Relaxed crystal structures

Ni4Ge3Si (P21/m), relaxed in r2SCAN:
{"group": "P2_1/m", "cell": {"a": 5.28, "b": 3.406, "c": 11.514, "beta": 90.03}, "sites": [["Ni", "2e", 0.001, 0.25, 0.0984], ["Ni", "2e", 0.482, 0.25, 0.1567], ["Ni", "2e", 0.502, 0.25, 0.6577], ["Ni", "2e", 0.9933, 0.25, 0.5986], ["Ge", "2e", 0.3103, 0.25, 0.4579], ["Ge", "2e", 0.3122, 0.25, 0.9554], ["Ge", "2e", 0.8114, 0.25, 0.2903], ["Si", "2e", 0.8144, 0.25, 0.7921]]}

LiNi4Ge2 (P42/mnm), relaxed in r2SCAN:
{"group": "P4_2/mnm", "cell": {"a": 6.907, "c": 3.776}, "sites": [["Li", "2a", 0, 0, 0], ["Ni", "8i", 0.1475, 0.5945, 0], ["Ge", "4f", 0.2768, 0.2768, 0]]}

Ni5Be3 (P4/mmm), relaxed in r2SCAN:
{"group": "P4/mmm", "cell": {"a": 2.524, "c": 11.413}, "sites": [["Ni", "1a", 0, 0, 0], ["Ni", "2g", 0, 0, 0.2326], ["Ni", "2h", 0.5, 0.5, 0.3831], ["Be", "1b", 0, 0, 0.5], ["Be", "2h", 0.5, 0.5, 0.1183]]}

Ni5Be3 (Cmmm), relaxed in r2SCAN:
{"group": "Cmmm", "cell": {"a": 7.461, "b": 5.375, "c": 3.687}, "sites": [["Be", "2a", 0, 0, 0], ["Be", "4h", 0.2612, 0, 0.5], ["Ni", "2b", 0.5, 0, 0], ["Ni", "4e", 0.25, 0.25, 0], ["Ni", "4j", 0, 0.2318, 0.5]]}

Y2NiZn (P21/m), relaxed in r2SCAN:
{"group": "P2_1/m", "cell": {"a": 5.817, "b": 4.401, "c": 7.315, "beta": 112.75}, "sites": [["Y", "2e", 0.1778, 0.25, 0.4178], ["Y", "2e", 0.7166, 0.25, 0.9285], ["Ni", "2e", 0.1642, 0.25, 0.7893], ["Zn", "2e", 0.6298, 0.25, 0.2917]]}

Y2NiZn (Fm-3m), relaxed in r2SCAN:
{"group": "Fm-3m", "cell": {"a": 6.929}, "sites": [["Y", "8c", 0.25, 0.25, 0.25], ["Ni", "4a", 0, 0, 0], ["Zn", "4b", 0.5, 0.5, 0.5]]}

CaNi3Sb2 (C2/m), relaxed in r2SCAN:
{"group": "C2/m", "cell": {"a": 16.209, "b": 4.076, "c": 9.921, "beta": 103.54}, "sites": [["Ca", "2a", 0, 0, 0], ["Ca", "4i", 0.1617, 0, 0.7118], ["Ni", "2d", 0, 0.5, 0.5], ["Ni", "4i", 0.0524, 0, 0.3547], ["Ni", "4i", 0.2079, 0, 0.3648], ["Ni", "4i", 0.3422, 0, 0.0399], ["Ni", "4i", 0.3708, 0, 0.7956], ["Sb", "4i", 0.1998, 0, 0.1105], ["Sb", "4i", 0.3489, 0, 0.5354], ["Sb", "4i", 0.4746, 0, 0.231]]}
